Relaxed structures: R-3 NaBiO3(0001) on P-3m1 MgI2(0001)

4 cells of NaBiO3(0001) on 7 of MgI2(0001), with [1-210] along [5-4-10]; the film is strained by −1.5% and −1.5% in the plane and +1.1% along its normal. The learned potential PET-MAD placed the film on the substrate, for up to three pairs of terminations. DFT then relaxed up to 6 Å on each side of the interface, with the rest of the substrate held and the rest of the film rigid, and the same atoms of each slab alone.

The interface (32 Bi, 42 I, 21 Mg, 32 Na and 96 O atoms), relaxed in r2SCAN+rVV10:
223
Lattice="-2.0777 10.7959 0 -8.3107 -7.1972 0 0 0 53.76" pbc="T T F"
I -8.313 -2.403 7.078
I -4.158 -2.403 7.078
I -6.236 1.196 7.078
I -2.08 1.196 7.078
I -8.313 4.794 7.078
I -4.158 4.794 7.078
I -2.081 8.393 7.078
Mg -6.238 -3.604 8.732
Mg -8.316 -0.006 8.732
Mg -4.16 -0.006 8.732
Mg -0.005 -0.006 8.732
Mg -6.238 3.593 8.732
Mg -2.083 3.593 8.732
Mg -4.16 7.192 8.732
I -8.316 -4.802 10.393
I -6.238 -1.204 10.393
I -2.083 -1.204 10.393
I -8.316 2.395 10.393
I -4.16 2.395 10.393
I -6.238 5.993 10.393
I -2.083 5.993 10.393
I -8.311 -2.399 13.913
I -4.155 -2.399 13.913
I -6.233 1.2 13.913
I -2.078 1.199 13.913
I -8.311 4.798 13.913
I -4.155 4.798 13.913
I -2.078 8.397 13.913
Mg -6.233 -3.599 15.579
Mg -8.311 0 15.579
Mg -4.155 0 15.579
Mg 0 0 15.579
Mg -6.233 3.599 15.579
Mg -2.078 3.599 15.579
Mg -4.155 7.197 15.579
I -8.311 -4.798 17.244
I -6.233 -1.199 17.244
I -2.078 -1.2 17.244
I -8.311 2.399 17.244
I -4.155 2.399 17.244
I -6.233 5.998 17.244
I -2.078 5.998 17.244
I -8.287 -2.372 20.756
I -4.128 -2.395 20.764
I -6.218 1.21 20.781
I -2.07 1.191 20.756
I -8.28 4.803 20.76
I -4.154 4.824 20.762
I -2.07 8.399 20.771
Mg -6.185 -3.576 22.418
Mg -8.301 0.028 22.445
Mg -4.143 -0.014 22.441
Mg -10.354 3.586 22.415
Mg -2.081 3.618 22.371
Mg -6.22 3.609 22.452
Mg -4.151 7.208 22.473
I -8.3 -4.768 24.002
I -6.224 -1.198 24.117
I -2.048 -1.191 24.122
I -8.301 2.42 24.137
I -4.107 2.397 24.084
I -6.222 6.003 24.14
I -2.074 5.986 24.1
Na -4.071 -1.687 26.815
Na -9.251 0.136 26.84
Na -5.125 3.717 26.85
Na -8.212 -5.304 26.999
O -6.66 -3.868 27.601
O -8.822 -1.906 27.614
O -6.025 -1.04 27.64
O -2.533 -0.297 27.624
O -7.7 1.501 27.623
O -4.676 1.686 27.631
O -1.906 2.559 27.603
O -9.862 3.43 27.594
O -7.103 4.358 27.604
O -3.569 5.102 27.606
O -5.712 7.084 27.614
O -2.933 7.945 27.607
Bi -6.137 0.716 28.738
Bi -1.99 4.316 28.703
Bi -7.185 6.115 28.712
Bi -3.033 9.7 28.713
Bi -7.181 -2.279 28.9
Bi -3.027 1.317 28.901
Bi -8.223 3.106 28.896
Bi -4.069 6.707 28.889
O -8.661 -3.285 29.989
O -5.593 -3.079 30.014
O -7.299 -0.511 30.02
O -4.498 0.334 30.027
O -1.415 0.534 29.991
O -9.703 2.12 30.005
O -6.63 2.334 30.017
O -3.137 3.094 30.006
O -8.358 4.89 29.988
O -5.548 5.714 29.997
O -2.472 5.924 29.998
O -4.184 8.479 30.007
Na -8.221 -5.281 31.078
Na -4.069 -1.689 31.07
Na -9.265 0.113 31.071
Na -5.099 3.712 31.072
Na -6.145 0.714 31.902
Na -1.989 4.311 31.886
Na -7.185 6.111 31.889
Na -3.027 9.711 31.89
O -7.076 -4.101 32.931
O -8.809 -1.47 32.931
O -5.665 -1.285 32.931
O -2.921 -0.502 32.931
O -8.115 1.298 32.931
O -4.654 2.128 32.931
O -1.51 2.313 32.931
O -9.848 3.927 32.931
O -6.704 4.113 32.931
O -3.96 4.896 32.931
O -5.692 7.526 32.931
O -2.548 7.711 32.931
Bi -7.183 -2.285 33.946
Bi -3.028 1.313 33.946
Bi -8.222 3.113 33.946
Bi -4.067 6.711 33.946
Bi -8.223 -5.284 34.305
Bi -4.067 -1.685 34.305
Bi -9.261 0.114 34.305
Bi -5.106 3.712 34.305
O -8.33 -3.468 35.32
O -5.586 -2.687 35.319
O -7.635 -0.7 35.32
O -4.175 0.131 35.32
O -1.431 0.912 35.319
O -9.369 1.93 35.32
O -6.625 2.711 35.319
O -3.48 2.898 35.32
O -8.674 4.698 35.32
O -5.214 5.528 35.32
O -2.47 6.31 35.319
O -4.519 8.296 35.32
Na -6.145 0.713 36.355
Na -1.99 4.312 36.355
Na -7.184 6.111 36.355
Na -3.029 9.71 36.355
Na -7.183 -2.284 37.164
Na -3.028 1.314 37.164
Na -8.222 3.114 37.164
Na -4.067 6.712 37.164
O -6.704 -4.284 38.199
O -9.154 -1.701 38.199
O -5.692 -0.871 38.199
O -2.548 -0.685 38.199
O -7.742 1.114 38.199
O -4.999 1.897 38.199
O -1.537 2.728 38.199
O -10.193 3.696 38.199
O -6.731 4.527 38.199
O -3.587 4.713 38.199
O -6.037 7.295 38.199
O -2.576 8.126 38.199
Bi -8.222 -5.284 39.214
Bi -4.067 -1.686 39.214
Bi -9.261 0.114 39.214
Bi -5.106 3.712 39.214
Bi -6.145 0.714 39.573
Bi -1.99 4.312 39.573
Bi -7.184 6.112 39.573
Bi -3.028 9.71 39.573
O -6.625 -5.686 40.588
O -8.674 -3.699 40.588
O -5.214 -2.868 40.588
O -2.47 -2.087 40.588
O -7.664 -0.288 40.588
O -4.519 -0.101 40.588
O -1.058 0.73 40.588
O -9.713 1.699 40.588
O -6.253 2.53 40.588
O -3.508 3.311 40.588
O -5.558 5.297 40.588
O -2.097 6.128 40.588
Na -7.184 -2.286 41.623
Na -3.029 1.313 41.623
Na -8.223 3.112 41.623
Na -4.067 6.711 41.623
Na -8.22 -5.281 42.441
Na -4.065 -1.682 42.441
Na -9.259 0.117 42.441
Na -5.104 3.716 42.441
O -6.7 -3.893 43.498
O -8.817 -1.899 43.498
O -6.029 -1.062 43.499
O -2.545 -0.295 43.498
O -7.739 1.505 43.498
O -4.661 1.7 43.498
O -1.874 2.537 43.499
O -9.856 3.499 43.498
O -7.068 4.336 43.499
O -3.584 5.103 43.498
O -5.7 7.098 43.498
O -2.913 7.934 43.499
Bi -6.144 0.714 44.612
Bi -1.989 4.313 44.612
Bi -7.183 6.112 44.612
Bi -3.028 9.711 44.612
Bi -7.183 -2.284 44.786
Bi -3.027 1.315 44.786
Bi -8.222 3.114 44.786
Bi -4.066 6.713 44.786
O -8.651 -3.256 45.891
O -5.604 -3.068 45.89
O -7.292 -0.525 45.89
O -4.496 0.342 45.891
O -1.448 0.53 45.89
O -9.69 2.142 45.891
O -6.643 2.329 45.89
O -3.136 3.074 45.89
O -8.331 4.873 45.89
O -5.534 5.74 45.891
O -2.487 5.928 45.89
O -4.175 8.472 45.89
Na -8.222 -5.28 46.694
Na -4.066 -1.681 46.694
Na -9.26 0.118 46.694
Na -5.105 3.717 46.694

The strained slab of R-3 NaBiO3(0001) alone (32 Bi, 32 Na and 96 O atoms), relaxed in r2SCAN+rVV10:
160
Lattice="-2.0777 10.7959 0 -8.3107 -7.1972 0 0 0 33.6" pbc="T T F"
Na -8.225 -5.284 6.875
Na -4.069 -1.685 6.875
Na -9.263 0.114 6.875
Na -5.108 3.713 6.875
O -6.684 -3.896 7.664
O -8.832 -1.913 7.663
O -6.042 -1.045 7.662
O -2.529 -0.297 7.664
O -7.723 1.502 7.664
O -4.677 1.685 7.663
O -1.886 2.554 7.662
O -9.871 3.484 7.663
O -7.08 4.353 7.662
O -3.567 5.101 7.664
O -5.715 7.083 7.663
O -2.925 7.952 7.662
Bi -6.146 0.714 8.765
Bi -1.991 4.313 8.765
Bi -7.185 6.112 8.765
Bi -3.03 9.71 8.765
Bi -7.185 -2.284 8.941
Bi -3.03 1.314 8.941
Bi -8.224 3.114 8.941
Bi -4.069 6.712 8.941
O -8.663 -3.271 10.053
O -5.592 -3.071 10.052
O -7.3 -0.512 10.054
O -4.508 0.328 10.053
O -1.437 0.527 10.052
O -9.702 2.127 10.053
O -6.631 2.326 10.052
O -3.145 3.087 10.054
O -8.339 4.886 10.054
O -5.546 5.726 10.053
O -2.475 5.925 10.052
O -4.183 8.485 10.054
Na -8.224 -5.284 11.113
Na -4.068 -1.685 11.113
Na -9.262 0.115 11.113
Na -5.107 3.713 11.113
Na -6.144 0.714 11.937
Na -1.988 4.313 11.937
Na -7.183 6.112 11.937
Na -3.027 9.711 11.937
O -7.074 -4.1 12.969
O -8.807 -1.47 12.969
O -5.663 -1.284 12.969
O -2.919 -0.501 12.969
O -8.113 1.298 12.969
O -4.651 2.129 12.969
O -1.507 2.314 12.969
O -9.845 3.928 12.969
O -6.702 4.113 12.969
O -3.958 4.897 12.969
O -5.69 7.527 12.969
O -2.546 7.712 12.969
Bi -7.181 -2.285 13.985
Bi -3.026 1.314 13.985
Bi -8.22 3.113 13.985
Bi -4.065 6.712 13.985
Bi -8.22 -5.283 14.343
Bi -4.065 -1.685 14.343
Bi -9.259 0.115 14.343
Bi -5.104 3.713 14.343
O -8.328 -3.467 15.358
O -5.584 -2.686 15.358
O -7.633 -0.7 15.358
O -4.173 0.131 15.358
O -1.428 0.913 15.358
O -9.367 1.931 15.358
O -6.623 2.712 15.358
O -3.478 2.899 15.358
O -8.672 4.698 15.358
O -5.212 5.529 15.358
O -2.467 6.311 15.358
O -4.517 8.297 15.358
Na -6.143 0.714 16.394
Na -1.988 4.313 16.394
Na -7.182 6.112 16.394
Na -3.026 9.71 16.394
Na -7.181 -2.284 17.202
Na -3.026 1.315 17.202
Na -8.22 3.114 17.202
Na -4.065 6.713 17.202
O -6.702 -4.283 18.238
O -9.152 -1.701 18.237
O -5.69 -0.87 18.238
O -2.546 -0.685 18.238
O -7.74 1.115 18.238
O -4.997 1.898 18.237
O -1.535 2.729 18.238
O -10.191 3.697 18.237
O -6.729 4.528 18.238
O -3.585 4.713 18.238
O -6.035 7.296 18.237
O -2.574 8.127 18.238
Bi -8.22 -5.284 19.253
Bi -4.065 -1.685 19.253
Bi -9.259 0.114 19.253
Bi -5.104 3.713 19.253
Bi -6.143 0.714 19.611
Bi -1.987 4.313 19.611
Bi -7.181 6.112 19.611
Bi -3.026 9.711 19.611
O -6.623 -5.685 20.626
O -8.672 -3.698 20.627
O -5.212 -2.868 20.627
O -2.467 -2.086 20.626
O -7.661 -0.287 20.626
O -4.517 -0.1 20.627
O -1.056 0.731 20.627
O -9.711 1.699 20.627
O -6.25 2.53 20.627
O -3.506 3.312 20.626
O -5.556 5.298 20.627
O -2.095 6.129 20.627
Na -7.182 -2.285 21.662
Na -3.027 1.314 21.662
Na -8.221 3.113 21.662
Na -4.065 6.712 21.662
Na -8.218 -5.28 22.479
Na -4.063 -1.681 22.479
Na -9.257 0.118 22.479
Na -5.102 3.716 22.479
O -6.698 -3.892 23.537
O -8.815 -1.898 23.537
O -6.027 -1.061 23.538
O -2.543 -0.294 23.537
O -7.737 1.505 23.537
O -4.659 1.701 23.537
O -1.871 2.537 23.538
O -9.853 3.5 23.537
O -7.066 4.337 23.538
O -3.582 5.104 23.537
O -5.698 7.099 23.537
O -2.91 7.935 23.538
Bi -6.142 0.715 24.65
Bi -1.987 4.314 24.65
Bi -7.181 6.113 24.65
Bi -3.026 9.712 24.65
Bi -7.181 -2.283 24.825
Bi -3.025 1.315 24.825
Bi -8.219 3.115 24.825
Bi -4.064 6.713 24.825
O -8.649 -3.256 25.93
O -5.601 -3.068 25.929
O -7.29 -0.524 25.929
O -4.493 0.343 25.93
O -1.446 0.531 25.929
O -9.688 2.142 25.93
O -6.64 2.33 25.929
O -3.134 3.074 25.929
O -8.328 4.874 25.929
O -5.532 5.741 25.93
O -2.485 5.929 25.929
O -4.173 8.472 25.929
Na -8.219 -5.279 26.732
Na -4.064 -1.681 26.732
Na -9.258 0.119 26.732
Na -5.103 3.717 26.732
